Relaxed structures: amorphous Hf65Ta21Sc7Ti7 oxide

A learned potential made each cell by melting and quenching, and DFT then relaxed it at 0 K.

A cell of the glass, with its volume free (Hf21O68Sc3Ta7Ti2), relaxed in r2SCAN+rVV10:
101
Lattice="10.6884 0 0 0 10.6884 0 0 0 10.6884" pbc="T T T"
Hf 1.955 3.412 0.054
Hf 6.533 7.644 0.068
Sc 3.468 0.028 0.186
O 6.828 3.004 0.231
Ti 0.591 8.015 0.245
O 4.438 8.763 0.2
O 9.203 1.073 0.32
O 7.456 9.435 0.333
Hf 5.269 4.735 0.366
O 10.281 6.416 0.356
Hf 9.019 2.989 0.703
O 5.318 1.039 0.926
O 2.619 1.746 0.922
O 2.322 7.646 0.872
O 0.239 3.572 0.986
Hf 9.116 9.994 1.167
O 3.185 4.628 1.37
O 5.26 6.651 1.464
O 7.774 6.998 1.779
O 10.554 8.416 1.959
Ta 9.601 6.241 2.13
Hf 3.844 8.31 2.221
O 3.085 10.186 2.201
O 5.51 3.919 2.297
O 8.747 4.504 2.27
O 0.089 0.459 2.404
Ta 5.842 1.9 2.498
O 7.738 2.099 2.62
Hf 1.926 1.168 2.729
O 0.576 5.894 3.04
O 8.338 10.068 3.038
O 1.902 3.188 3.209
Ta 3.597 4.318 3.228
Hf 6.436 6.715 3.341
O 5.567 8.573 3.257
O 2.64 7.641 3.616
O 4.259 2.504 3.671
O 5.6 0.538 3.792
O 4.624 5.916 3.827
O 9.304 7.243 3.788
Ta 9.577 0.424 4.032
Hf 8.281 3.516 4.13
Hf 0.685 7.844 4.065
O 9.984 2.299 4.192
Sc 0.724 4.28 4.505
O 2.473 0.805 4.633
O 7.107 5.209 4.64
O 2.648 4.991 4.834
O 0.108 9.862 4.777
Hf 6.489 9.627 4.936
O 7.231 7.729 4.976
O 9.521 4.685 5.09
O 8.21 0.399 5.322
O 6.938 2.74 5.372
Ti 4.255 1.374 5.451
O 0.143 6.669 5.579
Sc 3.628 7.12 5.575
Hf 8.725 6.497 5.707
O 1.885 8.402 5.81
O 4.859 8.806 5.889
Hf 1.673 10.405 6.23
O 5.76 0.642 6.283
O 4.253 2.978 6.327
O 1.171 3.618 6.357
Hf 6.178 4.258 6.49
O 4.694 5.526 6.577
O 3.473 0.283 6.794
O 7.178 9.582 6.928
Hf 2.889 4.439 7.017
Hf 7.688 1.279 7.111
O 9.09 2.654 7.109
O 7.608 5.474 7.237
O 2.442 6.361 7.164
O 0.773 1.142 7.36
Hf 0.693 7.372 7.393
O 9.214 7.731 7.359
Hf 5.132 9.867 7.743
O 0.759 9.402 7.814
Hf 0.027 3.292 8.001
O 10.387 5.434 7.958
O 6.402 2.871 8.05
O 9.181 0.174 8.275
O 3.544 8.681 8.277
Hf 8.137 9.103 8.624
O 1.994 4.049 8.819
O 6.796 0.474 8.87
O 6.155 8.463 8.912
Ta 0.292 0.193 9.05
Hf 8.623 5.665 8.952
O 4.352 0.641 9.192
O 1.364 7.264 9.355
O 0.658 2.014 9.622
O 9.159 3.823 9.607
Ta 5.769 1.941 9.662
O 4.226 6.042 9.725
Ta 3.257 7.588 9.726
O 8.337 7.433 9.759
O 4.355 3.26 9.981
O 10.032 9.278 10.107
O 6.821 5.578 10.164
O 1.665 10.05 10.231

A cell of the glass, with its volume free (Hf21O66Sc2Ta6Ti3), relaxed in r2SCAN+rVV10:
98
Lattice="10.4877 0 0 0 10.4877 0 0 0 10.4877" pbc="T T T"
Hf 7.237 7.905 0.043
Hf 2.28 4.846 0.123
Hf 6.679 4.309 0.333
Hf 4.165 7.425 0.306
Hf 1.546 9.553 0.272
O 0.818 6.25 0.556
O 8.721 6.51 0.595
O 2.992 3.03 0.705
O 0.571 3.553 0.717
O 3.116 0.404 0.82
O 6.118 6.309 0.977
O 5.584 8.809 1.071
O 8.362 3.745 1.208
Ta 8.922 0.086 1.334
O 0.411 0.528 1.285
O 3.601 5.772 1.453
O 2.925 8.636 1.615
O 8.332 8.594 1.834
Ta 10.084 7.139 1.882
O 7.593 1.16 2.053
Hf 1.327 2.253 2.192
Hf 4.559 10.013 2.25
O 5.879 3.994 2.313
O 0.618 8.687 2.258
O 4.609 1.475 2.407
Hf 5.336 5.944 2.89
O 10.005 2.402 3.065
Hf 7.874 2.893 3.205
O 1.248 6.435 3.17
O 4.172 7.574 3.224
O 2.307 3.658 3.325
O 9.327 10.169 3.281
Ta 2.099 8.184 3.461
O 9.188 6.97 3.586
Hf 4.408 2.988 3.657
O 1.614 1.07 3.832
O 6.158 9.729 3.837
O 8.061 4.743 3.947
Hf 8.003 8.7 3.956
O 3.466 9.718 3.986
O 6.467 7.189 4.119
O 4.236 4.975 4.259
O 6.176 2.474 4.431
Hf 10.138 0.933 4.59
Hf 2.151 5.233 4.757
O 1.086 9.191 4.827
Hf 4.91 8.413 4.938
O 8.492 1.999 4.961
O 2.7 7.291 5.122
Ta 8.578 5.796 5.377
Hf 2.702 0.369 5.532
O 3.63 2.204 5.473
O 8.315 10.065 5.54
Sc 6.676 0.923 5.61
O 0.165 5.967 5.722
O 8.41 7.719 5.874
O 1.479 3.748 6.02
O 4.829 10.283 6.09
O 0.867 1.027 6.334
O 6.899 5.627 6.366
O 8.976 4.312 6.624
Sc 1.328 8.022 6.602
O 3.218 5.446 6.678
O 4.962 7.727 6.789
O 2.728 9.416 7.015
Hf 3.2 3.416 7.15
O 6.687 1.915 7.334
Ta 8.486 9.084 7.306
O 5.084 3.98 7.422
O 10.376 9.2 7.406
Hf 7.128 3.901 7.52
Hf 0.354 4.662 7.489
Hf 4.939 6.011 7.839
O 6.726 9.737 7.784
O 8.811 0.46 8.019
Ti 0.14 0.899 8.042
O 0.734 6.667 8.141
Hf 4.589 9.354 8.074
O 10.37 2.694 8.398
O 3.348 1.854 8.459
O 1.98 4.163 8.699
O 8.404 7.665 8.721
O 6.528 5.271 9.01
O 1.265 0.301 9.239
Hf 7.174 1.061 9.158
O 9.674 4.982 9.235
O 5.546 7.759 9.216
O 7.782 3.149 9.273
O 3.691 5.917 9.437
O 5.208 0.272 9.503
Ti 9.997 6.827 9.481
O 3.115 8.698 9.556
Ta 3.986 1.701 10.19
Ti 9.574 3.241 10.173
O 5.642 2.625 10.332
O 7.749 9.886 10.338
O 9.042 1.436 10.37
O 10.31 8.462 10.463

A cell of the glass, with its volume free (Hf21O69Sc2Ta8Ti2), relaxed in r2SCAN+rVV10:
102
Lattice="10.928 0 0 0 10.928 0 0 0 10.928" pbc="T T T"
O 1.675 1.203 0.104
Ti 6.265 3.07 0.127
Sc 7.096 8.931 0.07
O 0.457 9.39 0.223
O 5.009 1.509 0.367
O 7.457 4.566 0.37
Hf 3.245 2.558 0.481
O 7.697 1.884 0.602
O 10.726 4.725 0.659
O 7.435 7.086 0.707
O 5.139 8.582 0.787
O 10.176 7.327 0.93
O 2.571 8.066 0.938
Hf 0.154 0.318 1.048
Hf 5.824 5.859 1.21
Hf 8.822 5.75 1.37
O 7.884 10.133 1.474
O 2.153 3.812 1.619
O 5.397 3.904 1.752
Ta 0.669 8.213 1.966
Ta 7.814 0.849 2.293
O 9.739 1.269 2.279
O 3.568 10.461 2.336
O 3.758 2.133 2.45
O 1.242 6.336 2.477
Hf 4.059 8.531 2.527
O 10.864 9.871 2.636
O 1.263 0.981 2.691
Ta 0.84 4.447 2.684
O 4.723 6.56 2.749
O 7.289 5.768 2.821
O 6.001 0.881 2.908
O 9.826 5.085 3.031
O 7.609 2.876 3.326
O 2.244 8.408 3.392
Ta 2.971 0.809 3.529
Hf 5.5 2.87 3.551
O 0.089 3.001 3.739
O 10.712 7.736 3.793
O 5.627 8.618 3.841
O 8.244 0.156 4.117
Hf 10.56 0.597 4.125
Hf 9.146 3.656 4.311
O 1.931 4.817 4.326
Hf 6.263 6.706 4.356
Sc 6.159 10.418 4.475
Hf 1.569 6.903 4.574
O 3.746 2.47 4.747
O 5.267 4.656 4.665
O 8.119 7.579 4.681
O 4.175 10.855 4.882
O 1.506 0.457 5.095
O 6.152 1.757 5.402
O 9.504 1.893 5.386
Ta 9.706 8.029 5.494
O 10.362 9.887 5.546
Hf 3.532 4.426 5.683
O 8.806 4.725 5.929
O 2.949 6.336 6.004
O 1.907 8.546 6.001
O 0.141 6.724 6.123
O 7.069 10.077 6.204
Hf 7.865 1.117 6.31
O 5.957 6.943 6.316
Hf 4.205 1.253 6.434
Ta 1.342 10.24 6.735
O 3.032 2.911 7.018
O 8.982 8.053 7.275
O 3.022 10.762 7.289
O 4.46 4.823 7.6
Hf 1.872 7.117 7.604
O 5.645 0.784 7.668
O 0.516 0.701 7.792
O 8.286 2.587 7.791
O 8.632 0.116 7.947
Hf 8.82 4.545 7.871
Hf 7.608 9.285 7.988
O 1.849 5.108 8.186
Hf 5.6 6.462 8.169
O 0.718 8.841 8.202
O 7.195 5.359 8.477
O 3.612 7.544 8.464
Ti 3.343 3.808 8.699
O 10.525 3.584 8.856
O 6.214 8.252 9.01
O 9.937 6.071 9.107
O 3.3 1.855 9.211
Hf 0.788 1.888 9.283
O 6.442 2.449 9.408
Hf 4.923 0.567 9.522
Hf 8.164 1.322 9.497
Ta 0.537 5.08 9.83
Hf 10.495 8.14 9.755
O 8.754 8.974 9.779
O 6.832 10.703 9.801
O 1.334 6.872 9.859
O 3.808 9.883 9.867
O 1.834 3.589 10.053
O 10.104 1.156 10.308
O 4.408 3.879 10.28
O 4.818 6.426 10.413
Ta 3.759 8.09 10.36

A cell of the glass, with its volume free (Hf22O66Sc2Ta6Ti2), relaxed in r2SCAN+rVV10:
98
Lattice="10.5047 0 0 0 10.5047 0 0 0 10.5047" pbc="T T T"
O 10.426 10.105 0.273
O 5.897 4.19 0.44
Hf 9.314 8.18 0.437
Hf 1.575 2.498 0.474
O 4.617 6.217 0.61
O 7.027 1.469 0.722
O 8.317 4.856 0.804
Sc 6.077 9.555 0.797
Hf 2.978 7.371 0.944
O 3.56 3.12 1.008
O 7.335 7.638 1.012
Ta 5.383 2.428 1.089
Hf 6.535 5.873 1.443
O 4.686 0.618 1.541
O 0.562 3.782 1.497
O 9.423 1.512 1.556
O 10.184 6.628 1.729
O 1.955 1.093 1.801
O 1.731 9.086 2.242
Hf 9.603 4.813 2.342
O 4.407 8.54 2.316
O 7.305 10.03 2.318
Hf 0.213 0.166 2.433
O 9.652 8.909 2.503
Hf 7.752 1.469 2.836
O 6.168 2.885 2.821
O 2.512 6.737 2.791
Hf 3.274 10.293 2.811
O 7.714 5.481 3.057
O 5.267 5.72 3.101
Hf 0.656 7.553 3.273
O 8.882 3.149 3.662
O 9.3 0.471 3.958
Hf 4.473 7.312 4.062
Hf 8.007 9.252 4.089
O 1.29 0.512 4.227
O 4.076 1.143 4.22
O 0.165 5.693 4.218
Hf 6.482 4.562 4.355
O 8.946 7.473 4.442
O 6.84 0.59 4.531
O 6.107 8.586 4.483
O 2.194 3.557 4.681
O 3.595 9.215 4.689
O 0.796 8.689 4.961
O 4.821 3.844 5.301
O 2.835 6.767 5.287
Ta 3.583 2.516 5.391
Ti 9.116 3.106 5.492
O 8.2 4.924 5.458
O 5.851 6.153 5.505
Hf 5.3 10.289 5.49
Ti 0.063 0.062 5.6
Hf 1.65 5.224 5.605
Ta 9.286 6.394 5.889
O 7.471 2.716 6.047
O 8.887 9.642 6.058
Hf 2.371 8.565 6.283
O 10.241 1.834 6.377
O 10.306 4.316 6.396
O 5.064 1.679 6.77
O 0.457 6.808 6.831
O 2.497 2.082 6.931
O 4.446 7.647 6.956
O 8.002 7.15 7.057
O 6.175 9.545 7.066
O 1.08 10.074 7.133
O 3.673 10.079 7.156
Ta 5.979 6.321 7.403
O 2.009 4.853 7.513
Hf 0.851 3.061 7.85
Hf 6.8 2.505 7.936
Hf 7.951 9.243 7.912
O 7.056 4.733 7.955
O 7.889 0.782 8.177
O 4.625 5.332 8.227
O 2.326 8.163 8.326
Hf 3.771 1.37 8.456
Ta 4.624 8.885 8.485
O 9.858 9.006 8.629
O 6.257 7.743 8.774
Hf 0.939 6.291 8.887
O 0.053 4.464 9.088
O 5.245 0.053 9.232
O 2.554 3.039 9.237
Ta 1.084 9.58 9.158
O 5.149 2.621 9.328
O 8.238 2.879 9.314
O 0.215 1.802 9.41
Sc 8.606 4.839 9.381
O 9.491 6.693 9.543
O 2.427 0.356 9.597
Hf 4.031 4.596 9.954
Hf 8.834 1.071 10.081
O 7.912 9.622 10.091
O 2.349 5.74 10.238
O 4.136 8.611 10.298
O 1.112 7.964 10.363

A cell of the glass, with its volume free (Hf21O68Sc3Ta7Ti2), relaxed in r2SCAN+rVV10:
101
Lattice="10.8226 0 0 0 10.8226 0 0 0 10.8226" pbc="T T T"
O 1.092 4.668 0.158
Sc 0.293 2.747 0.422
O 5.438 8.095 0.412
O 2.403 9.463 0.371
Hf 10.202 5.757 0.604
O 8.399 10.585 0.593
O 10.638 9.115 0.968
O 2.09 1.923 1.127
O 5.419 10.688 1.197
Hf 3.219 0.263 1.348
Hf 6.923 1.233 1.256
O 5.563 2.72 1.329
O 2.784 7.248 1.252
Hf 3.633 3.28 1.53
Hf 6.724 4.665 1.468
O 4.725 5.098 1.551
O 7.979 3.015 1.737
O 8.397 5.819 1.976
O 10.627 3.981 2.075
Hf 5.991 8.854 2.108
O 0.129 6.657 2.227
Hf 1.312 8.396 2.189
O 10.68 0.921 2.438
Hf 9.402 10.2 2.374
O 7.908 8.641 2.638
Hf 3.505 6.126 2.71
O 2.45 4.391 2.798
O 1.954 10.273 2.773
O 3.867 1.549 2.882
O 7.877 0.749 2.964
O 5.201 7.311 3.167
Hf 9.175 7.078 3.405
O 6.462 4.361 3.482
O 10.405 8.778 3.458
O 4.703 9.748 3.51
Hf 7.813 2.761 3.823
Ta 0.526 4.126 3.782
O 2.275 7.47 3.865
Ti 0.949 0.675 3.963
O 1.289 2.448 4.26
O 9.653 3.35 4.447
Hf 4.377 0.731 4.61
O 10.468 5.818 4.671
O 6.319 1.67 4.788
O 4.181 5.805 4.78
O 7.948 6.568 4.837
Hf 4.15 8.194 4.826
O 10.22 0.114 4.887
Hf 6.282 5.619 5.133
O 2.479 0.132 5.188
O 1.761 4.99 5.23
O 7.487 3.853 5.589
O 4.114 2.421 5.759
Ta 1.076 6.863 5.81
O 5.717 7.653 5.94
Hf 3.469 4.247 6.04
O 4.585 9.86 6.043
O 10.516 8.125 6.072
O 2.587 8.092 6.214
Ti 9.857 9.896 6.333
Sc 9.325 4.249 6.423
O 7.97 9.315 6.383
Hf 6.158 2.56 6.66
O 5.373 4.552 6.667
O 10.64 2.994 7.079
O 0.677 10.326 7.121
O 6.155 0.506 7.201
Ta 6.274 9.218 7.156
Hf 2.731 9.973 7.176
O 1.1 6.136 7.484
O 9.255 0.477 7.632
O 8.996 5.829 7.68
O 7.885 3.139 7.802
O 2.49 1.074 7.867
O 2.788 4.044 7.882
Hf 0.346 1.405 8.074
O 6.681 7.6 8.265
O 5.029 2.395 8.411
O 4.605 9.505 8.575
Ta 8.459 7.267 8.691
O 2.2 8.843 8.772
O 9.557 8.892 8.871
O 7.179 9.957 8.963
Sc 5.553 0.467 9.145
Ta 3.242 2.457 9.113
Hf 1.89 5.363 9.286
O 3.464 6.456 9.415
O 1.269 2.584 9.461
Ta 8.829 10.817 9.496
Ta 8.085 3.254 9.621
O 0.04 0 9.7
O 9.541 1.854 9.851
Hf 0.591 8.924 9.912
O 7.158 1.505 10.025
O 0.464 6.876 10.014
Hf 3.785 8.197 10.139
O 3.84 0.993 10.267
O 9.555 4.191 10.298
O 6.787 4.395 10.289
O 3.415 3.816 10.414
O 8.585 6.74 10.411
